Relaxed structures from a DFT study of interstitial Ta at the 30° Shockley partial in Si (Fd-3m)

They can include metastable forms and reference structures, such as a clean host or a free molecule. Learned potentials proposed many of the starting structures, and made any amorphous part.

The defect in the dipole's cell (Si576Ta, net moment 1 μB), relaxed in r2SCAN:
577
Lattice="20.5541 -18.8822 0.9265 19.5229 18.8822 -0.7957 0 0 15.3992" pbc="T T T"
Si 11.999 9.035 -0.306
Si 27.568 9.825 -0.266
Si 25.383 6.672 -0.18
Si 25.363 9.02 -0.186
Si 14.24 9.815 -0.194
Si 21.019 2.74 -0.05
Si 16.551 3.531 -0.086
Si 23.227 3.53 -0.078
Si 16.501 5.888 -0.149
Si 23.173 5.882 -0.128
Si 18.727 6.667 -0.123
Si 18.709 9.024 -0.135
Si 20.933 9.806 -0.133
Si 14.28 12.183 -0.135
Si 20.941 12.163 -0.102
Si 16.517 12.953 -0.099
Si 23.16 12.95 -0.131
Si 23.195 15.306 -0.065
Si 16.564 15.312 -0.033
Si 18.806 16.109 -0.016
Si 12.379 -0.41 0.14
Si 18.914 -0.398 0.078
Si 14.551 0.389 0.067
Si 21.119 0.386 0.055
Si 25.763 -2.748 0.219
Si 12.421 -2.778 0.265
Si 28.068 -6.686 0.409
Si 10.288 -6.034 0.435
Si 10.283 -3.726 0.436
Si 8.049 -6.726 0.555
Si 30.301 -5.936 0.632
Si 30.287 -3.491 0.617
Si 5.878 -2.772 0.671
Si 5.952 -0.391 0.849
Si 32.626 -2.73 0.905
Si 3.787 0.41 0.942
Si 39.555 -0.406 1.069
Si 37.366 0.403 1.129
Si 4.063 2.764 1.163
Si 6.332 3.53 1.244
Si 32.809 -0.381 1.283
Si 6.375 5.894 1.321
Si 33.114 3.611 1.433
Si 33.133 5.949 1.479
Si 8.626 6.646 1.522
Si 30.904 2.88 1.647
Si 28.701 6.718 1.605
Si 28.688 9.056 1.63
Si 10.886 9.816 1.606
Si 9.186 -0.623 1.717
Si 10.95 2.695 1.681
Si 13.138 5.88 1.684
Si 26.506 5.896 1.732
Si 15.363 9.028 1.743
Si 24.254 9.801 1.748
Si 24.351 2.743 1.844
Si 13.174 3.517 1.762
Si 26.549 3.542 1.777
Si 19.843 5.88 1.81
Si 15.37 6.666 1.762
Si 22.06 6.664 1.798
Si 22.039 9.017 1.788
Si 17.594 9.809 1.788
Si 24.255 12.15 1.776
Si 17.62 12.169 1.826
Si 19.846 12.953 1.837
Si 28.824 -0.348 1.92
Si 24.48 0.389 1.926
Si 17.68 2.743 1.861
Si 19.897 3.526 1.864
Si 19.89 15.31 1.904
Si 22.115 16.108 1.884
Si 15.596 -0.4 2.041
Si 22.274 -0.401 1.969
Si 11.246 0.369 2.037
Si 17.801 0.391 2
Si 17.965 -16.111 2.098
Si 20.191 -15.318 2.079
Si 20.179 -3.535 2.107
Si 15.723 -2.754 2.126
Si 22.397 -2.753 2.107
Si 20.239 -12.961 2.151
Si 15.822 -12.156 2.204
Si 22.468 -12.178 2.168
Si 15.821 -9.807 2.229
Si 22.484 -9.819 2.197
Si 18.037 -9.025 2.191
Si 24.716 -9.041 2.245
Si 18.014 -6.672 2.178
Si 24.702 -6.679 2.224
Si 13.569 -5.905 2.242
Si 20.231 -5.89 2.168
Si 13.525 -3.552 2.191
Si 26.87 -3.536 2.202
Si 11.387 -9.064 2.347
Si 26.935 -5.898 2.305
Si 9.17 -2.883 2.327
Si 30.891 0.621 2.26
Si 29.202 -9.856 2.408
Si 11.375 -6.726 2.371
Si 29.067 -2.666 2.366
Si 31.482 -6.697 2.526
Si 6.943 -5.955 2.5
Si 6.962 -3.617 2.546
Si 33.717 -5.919 2.701
Si 7.256 0.366 2.698
Si 33.781 -3.562 2.763
Si 36.032 -2.778 2.833
Si 2.719 -0.405 2.861
Si 0.528 0.4 2.914
Si 36.288 -0.419 3.041
Si 34.122 0.38 3.128
Si 7.477 2.706 3.152
Si 34.198 2.763 3.307
Si 32.027 6.718 3.423
Si 9.748 3.432 3.538
Si 29.791 3.72 3.54
Si 9.754 5.822 3.482
Si 29.787 6.028 3.542
Si 11.993 6.636 3.59
Si 12.002 9.01 3.552
Si 27.582 9.811 3.583
Si 14.318 2.737 3.729
Si 27.651 2.775 3.707
Si 16.496 5.881 3.703
Si 23.183 5.882 3.719
Si 18.722 6.665 3.728
Si 25.392 6.677 3.664
Si 18.71 9.022 3.714
Si 25.368 9.026 3.661
Si 14.238 9.804 3.661
Si 20.933 9.807 3.717
Si 14.267 12.172 3.703
Si 20.952 12.165 3.749
Si 23.172 12.952 3.719
Si 27.692 0.408 3.83
Si 21.027 2.742 3.796
Si 16.544 3.524 3.767
Si 23.234 3.528 3.767
Si 16.506 12.951 3.754
Si 16.566 15.31 3.829
Si 23.217 15.309 3.781
Si 18.8 16.106 3.847
Si 18.956 -0.396 3.915
Si 25.521 -0.398 3.902
Si 14.438 0.387 3.948
Si 21.16 0.389 3.891
Si 21.276 -16.114 3.997
Si 16.881 -15.313 4.045
Si 23.518 -15.321 4.022
Si 16.846 -3.539 4.049
Si 19.053 -2.75 4.02
Si 12.225 -0.428 4.047
Si 16.916 -12.957 4.111
Si 23.575 -12.961 4.096
Si 19.136 -12.172 4.085
Si 19.143 -9.815 4.114
Si 21.367 -9.033 4.118
Si 21.345 -6.677 4.103
Si 16.901 -5.892 4.104
Si 23.57 -5.899 4.132
Si 23.515 -3.543 4.06
Si 12.414 -2.774 4.122
Si 25.733 -2.747 4.098
Si 25.817 -12.187 4.162
Si 12.508 -9.833 4.244
Si 25.842 -9.82 4.183
Si 14.712 -9.028 4.163
Si 14.691 -6.679 4.155
Si 28.084 -9.042 4.304
Si 28.095 -6.662 4.256
Si 10.244 -5.914 4.292
Si 10.225 -3.553 4.299
Si 30.358 -3.462 4.293
Si 8.046 -6.725 4.407
Si 30.337 -5.851 4.377
Si 5.919 -2.791 4.513
Si 6.133 -0.429 4.637
Si 32.641 -2.738 4.66
Si 3.925 0.393 4.746
Si 30.936 0.611 4.713
Si 32.986 -0.406 5.027
Si 39.493 -0.407 4.958
Si 37.299 0.397 5.023
Si 4.084 2.757 5.003
Si 6.346 3.521 5.078
Si 6.385 5.889 5.161
Si 33.133 3.612 5.253
Si 33.139 5.95 5.323
Si 30.932 2.865 5.37
Si 8.631 6.646 5.366
Si 10.877 9.839 5.438
Si 10.922 2.68 5.547
Si 13.13 5.863 5.544
Si 28.696 6.724 5.504
Si 28.688 9.06 5.504
Si 13.16 3.497 5.621
Si 26.536 3.557 5.627
Si 26.497 5.907 5.588
Si 15.364 6.655 5.614
Si 22.063 6.663 5.644
Si 15.361 9.017 5.593
Si 22.04 9.015 5.636
Si 17.594 9.802 5.638
Si 24.254 9.798 5.598
Si 24.253 12.146 5.631
Si 28.985 -0.356 5.681
Si 17.685 2.743 5.707
Si 24.342 2.747 5.702
Si 19.901 3.526 5.711
Si 19.846 5.88 5.657
Si 17.618 12.161 5.671
Si 19.846 12.951 5.682
Si 19.904 15.308 5.749
Si 22.129 16.108 5.727
Si 15.632 -0.401 5.844
Si 22.243 -0.4 5.849
Si 17.828 0.391 5.821
Si 24.439 0.393 5.823
Si 20.182 -15.318 5.936
Si 17.954 -16.115 5.955
Si 20.235 -12.96 6.003
Si 15.825 -12.154 6.049
Si 22.465 -12.173 6.02
Si 22.485 -9.813 6.047
Si 18.036 -9.025 6.043
Si 18.01 -6.673 6.032
Si 20.225 -5.891 6.02
Si 13.532 -3.555 6.039
Si 20.165 -3.537 5.959
Si 15.729 -2.755 5.967
Si 22.378 -2.753 5.961
Si 11.089 0.348 5.988
Si 15.821 -9.806 6.079
Si 24.719 -9.033 6.096
Si 24.713 -6.67 6.071
Si 13.575 -5.907 6.084
Si 26.949 -5.88 6.149
Si 26.916 -3.512 6.053
Si 29.155 -2.69 6.126
Si 11.388 -9.066 6.173
Si 11.378 -6.73 6.172
Si 29.203 -9.853 6.255
Si 31.447 -6.661 6.344
Si 9.144 -2.873 6.306
Si 6.938 -5.959 6.356
Si 6.944 -3.622 6.425
Si 33.694 -5.901 6.536
Si 33.737 -3.533 6.604
Si 35.999 -2.766 6.678
Si 2.779 -0.404 6.658
Si 0.586 0.4 6.723
Si 7.091 0.396 6.652
Si 36.154 -0.402 6.934
Si 9.141 -0.621 6.962
Si 33.946 0.418 7.041
Si 7.448 2.726 7.022
Si 34.158 2.781 7.164
Si 9.746 5.832 7.335
Si 32.03 6.718 7.27
Si 9.732 3.443 7.394
Si 29.85 3.547 7.375
Si 29.831 5.907 7.383
Si 11.984 6.652 7.435
Si 11.992 9.034 7.391
Si 27.568 9.826 7.434
Si 27.654 2.781 7.541
Si 25.382 6.674 7.52
Si 25.363 9.022 7.514
Si 14.235 9.807 7.502
Si 14.259 12.174 7.533
Si 27.838 0.439 7.608
Si 14.333 2.732 7.576
Si 21.018 2.741 7.649
Si 16.553 3.528 7.614
Si 23.226 3.531 7.622
Si 16.503 5.883 7.551
Si 23.173 5.883 7.571
Si 18.728 6.664 7.577
Si 18.711 9.021 7.564
Si 20.934 9.805 7.567
Si 20.943 12.162 7.599
Si 23.162 12.949 7.57
Si 16.501 12.951 7.592
Si 23.198 15.305 7.636
Si 25.631 -0.391 7.719
Si 16.564 15.311 7.658
Si 18.805 16.107 7.684
Si 21.29 -16.114 7.839
Si 12.38 -0.411 7.84
Si 18.913 -0.398 7.778
Si 14.552 0.386 7.767
Si 21.117 0.387 7.755
Si 16.861 -15.318 7.899
Si 23.53 -15.322 7.862
Si 23.581 -12.963 7.939
Si 19.13 -12.173 7.936
Si 21.35 -6.674 7.95
Si 16.836 -3.537 7.902
Si 23.516 -3.535 7.899
Si 19.043 -2.751 7.874
Si 25.737 -2.742 7.927
Si 16.908 -12.959 7.962
Si 25.823 -12.191 8.006
Si 19.143 -9.816 7.963
Si 25.844 -9.822 8.031
Si 14.706 -9.032 8.014
Si 21.367 -9.032 7.968
Si 14.68 -6.682 8.008
Si 16.891 -5.891 7.956
Si 23.576 -5.892 7.977
Si 12.422 -2.778 7.965
Si 12.493 -9.818 8.093
Si 28.088 -6.657 8.108
Si 10.289 -6.034 8.135
Si 10.284 -3.726 8.136
Si 30.337 -3.448 8.126
Si 28.083 -9.038 8.15
Si 30.324 -5.838 8.227
Si 8.049 -6.725 8.256
Si 5.881 -2.772 8.372
Si 32.606 -2.718 8.523
Si 5.952 -0.391 8.549
Si 3.788 0.411 8.642
Si 39.552 -0.407 8.767
Si 37.362 0.398 8.819
Si 4.065 2.766 8.863
Si 6.333 3.533 8.944
Si 32.822 -0.379 8.979
Si 6.377 5.898 9.02
Si 33.114 3.61 9.13
Si 33.133 5.948 9.177
Si 8.626 6.654 9.22
Si 30.906 2.873 9.346
Si 28.701 6.718 9.306
Si 28.689 9.056 9.33
Si 10.873 9.857 9.285
Si 9.186 -0.624 9.417
Si 10.95 2.694 9.381
Si 13.139 5.875 9.381
Si 26.504 5.9 9.432
Si 15.361 9.025 9.437
Si 24.255 9.801 9.449
Si 24.35 2.746 9.545
Si 13.175 3.513 9.462
Si 26.547 3.549 9.478
Si 19.844 5.88 9.511
Si 15.37 6.664 9.459
Si 22.061 6.664 9.498
Si 22.04 9.016 9.488
Si 17.593 9.806 9.485
Si 24.256 12.149 9.477
Si 17.608 12.166 9.518
Si 19.838 12.952 9.533
Si 28.817 -0.341 9.613
Si 24.477 0.392 9.631
Si 17.68 2.743 9.562
Si 19.898 3.525 9.565
Si 19.892 15.309 9.6
Si 22.116 16.107 9.583
Si 15.597 -0.401 9.741
Si 22.272 -0.4 9.67
Si 11.246 0.368 9.737
Si 17.802 0.39 9.701
Si 17.964 -16.115 9.794
Si 20.19 -15.318 9.778
Si 20.239 -12.961 9.85
Si 20.173 -3.535 9.806
Si 15.724 -2.754 9.827
Si 22.389 -2.753 9.808
Si 15.821 -12.156 9.903
Si 22.469 -12.177 9.867
Si 15.821 -9.807 9.928
Si 22.484 -9.818 9.895
Si 18.036 -9.025 9.891
Si 24.715 -9.037 9.942
Si 18.014 -6.673 9.878
Si 24.702 -6.676 9.919
Si 13.57 -5.905 9.942
Si 20.231 -5.89 9.867
Si 13.526 -3.552 9.891
Si 26.863 -3.53 9.892
Si 29.062 -2.672 9.91
Si 11.388 -9.064 10.048
Si 26.932 -5.889 10.001
Si 9.171 -2.884 10.028
Si 30.894 0.612 9.955
Si 29.201 -9.844 10.106
Si 11.375 -6.726 10.071
Si 31.45 -6.636 10.199
Si 6.944 -5.955 10.2
Si 6.963 -3.617 10.247
Si 33.702 -5.906 10.374
Si 33.746 -3.547 10.423
Si 7.256 0.366 10.398
Si 36.011 -2.771 10.51
Si 2.717 -0.405 10.559
Si 0.527 0.4 10.612
Si 36.288 -0.417 10.737
Si 34.125 0.388 10.825
Si 7.477 2.707 10.851
Si 34.199 2.768 11.005
Si 32.028 6.717 11.123
Si 9.747 3.434 11.237
Si 29.794 3.717 11.239
Si 9.752 5.826 11.177
Si 29.788 6.025 11.241
Si 12.004 9.022 11.215
Si 11.99 6.641 11.279
Si 27.583 9.811 11.283
Si 14.318 2.736 11.429
Si 27.652 2.776 11.403
Si 16.496 5.883 11.402
Si 23.183 5.882 11.42
Si 18.722 6.665 11.428
Si 25.393 6.677 11.366
Si 18.708 9.022 11.413
Si 25.369 9.026 11.363
Si 14.238 9.809 11.351
Si 20.932 9.807 11.416
Si 14.247 12.175 11.38
Si 20.946 12.164 11.445
Si 16.491 12.947 11.446
Si 23.169 12.951 11.417
Si 27.695 0.412 11.526
Si 21.027 2.741 11.497
Si 16.544 3.525 11.467
Si 23.235 3.529 11.469
Si 16.555 15.305 11.497
Si 23.217 15.309 11.48
Si 18.794 16.106 11.538
Si 18.956 -0.396 11.616
Si 25.525 -0.397 11.601
Si 14.439 0.386 11.648
Si 21.16 0.389 11.593
Si 21.276 -16.114 11.695
Si 16.882 -15.311 11.741
Si 23.518 -15.319 11.721
Si 19.054 -2.75 11.723
Si 12.226 -0.428 11.747
Si 16.917 -12.955 11.809
Si 23.576 -12.959 11.795
Si 19.136 -12.171 11.784
Si 19.144 -9.814 11.813
Si 21.367 -9.032 11.817
Si 21.348 -6.676 11.801
Si 16.902 -5.892 11.804
Si 23.573 -5.897 11.83
Si 16.847 -3.539 11.75
Si 23.516 -3.541 11.755
Si 30.282 -3.355 11.845
Si 12.415 -2.774 11.823
Si 25.732 -2.746 11.791
Si 25.819 -12.18 11.861
Si 12.509 -9.834 11.943
Si 25.844 -9.811 11.88
Si 14.713 -9.028 11.863
Si 14.692 -6.679 11.855
Si 28.082 -9.019 11.995
Si 28.089 -6.632 11.959
Si 10.245 -5.914 11.992
Si 30.296 -5.75 12.035
Si 10.225 -3.553 12
Si 8.047 -6.725 12.107
Si 5.919 -2.791 12.214
Si 32.571 -2.674 12.263
Si 6.132 -0.429 12.336
Si 3.924 0.392 12.444
Si 30.944 0.612 12.409
Si 32.996 -0.397 12.729
Si 39.492 -0.407 12.656
Si 37.301 0.403 12.717
Si 4.082 2.756 12.702
Si 6.345 3.52 12.776
Si 6.382 5.888 12.86
Si 33.134 3.614 12.953
Si 33.141 5.951 13.024
Si 30.934 2.863 13.07
Si 8.629 6.644 13.064
Si 10.87 9.793 13.116
Si 10.922 2.682 13.246
Si 13.129 5.869 13.236
Si 28.697 6.723 13.203
Si 28.688 9.059 13.203
Si 13.159 3.501 13.317
Si 26.54 3.552 13.328
Si 26.499 5.903 13.289
Si 15.363 6.662 13.311
Si 22.063 6.663 13.344
Si 15.358 9.026 13.29
Si 22.039 9.016 13.336
Si 17.592 9.804 13.336
Si 24.254 9.798 13.298
Si 24.251 12.146 13.33
Si 28.998 -0.367 13.361
Si 17.685 2.744 13.407
Si 24.345 2.746 13.403
Si 19.901 3.527 13.411
Si 19.846 5.881 13.357
Si 17.611 12.164 13.366
Si 19.841 12.951 13.378
Si 19.897 15.309 13.444
Si 22.124 16.109 13.424
Si 15.632 -0.401 13.545
Si 22.247 -0.402 13.549
Si 17.828 0.392 13.521
Si 24.444 0.392 13.522
Si 20.183 -15.316 13.634
Si 17.954 -16.11 13.652
Si 20.235 -12.958 13.702
Si 15.826 -12.153 13.749
Si 22.465 -12.172 13.719
Si 22.486 -9.813 13.745
Si 18.038 -9.024 13.743
Si 18.012 -6.672 13.732
Si 20.229 -5.89 13.72
Si 13.533 -3.555 13.74
Si 20.172 -3.536 13.661
Si 26.928 -3.52 13.728
Si 15.73 -2.754 13.668
Si 22.387 -2.755 13.662
Si 11.089 0.349 13.687
Si 15.823 -9.805 13.779
Si 24.719 -9.032 13.794
Si 24.713 -6.669 13.772
Si 13.576 -5.908 13.784
Si 29.144 -2.684 13.793
Si 29.179 -9.854 13.947
Si 11.388 -9.067 13.873
Si 11.379 -6.731 13.871
Si 26.945 -5.882 13.854
Si 9.143 -2.873 14.005
Si 31.468 -6.737 14.128
Si 6.937 -5.959 14.054
Ta 31.46 -4.253 14.061
Si 6.944 -3.622 14.125
Si 33.746 -5.927 14.261
Si 33.821 -3.514 14.381
Si 36.045 -2.733 14.361
Si 2.778 -0.404 14.356
Si 0.585 0.399 14.421
Si 7.091 0.396 14.351
Si 36.158 -0.374 14.638
Si 9.141 -0.62 14.661
Si 7.448 2.726 14.721
Si 33.941 0.423 14.751
Si 34.159 2.787 14.867
Si 9.746 5.833 15.033
Si 32.03 6.717 14.97
Si 9.733 3.444 15.093
Si 29.849 3.546 15.072
Si 29.831 5.907 15.083
Si 11.986 6.652 15.131
Si 27.659 2.766 15.242
Si 27.851 0.418 15.298
Si 14.332 2.736 15.274
Si 25.639 -0.396 15.416
Si 21.287 -16.116 15.538
Si 16.863 -15.315 15.599
Si 23.527 -15.326 15.561
Si 23.577 -12.968 15.638
Si 19.132 -12.172 15.636
Si 16.839 -3.537 15.602
Si 23.534 -3.535 15.6
Si 19.047 -2.751 15.575
Si 16.909 -12.958 15.662
Si 25.818 -12.2 15.706
Si 19.145 -9.815 15.663
Si 25.835 -9.834 15.73
Si 14.707 -9.032 15.714
Si 21.369 -9.031 15.668
Si 14.681 -6.682 15.708
Si 21.353 -6.674 15.651
Si 16.892 -5.891 15.656
Si 23.579 -5.892 15.679
Si 12.493 -9.819 15.793
Si 28.071 -9.056 15.854
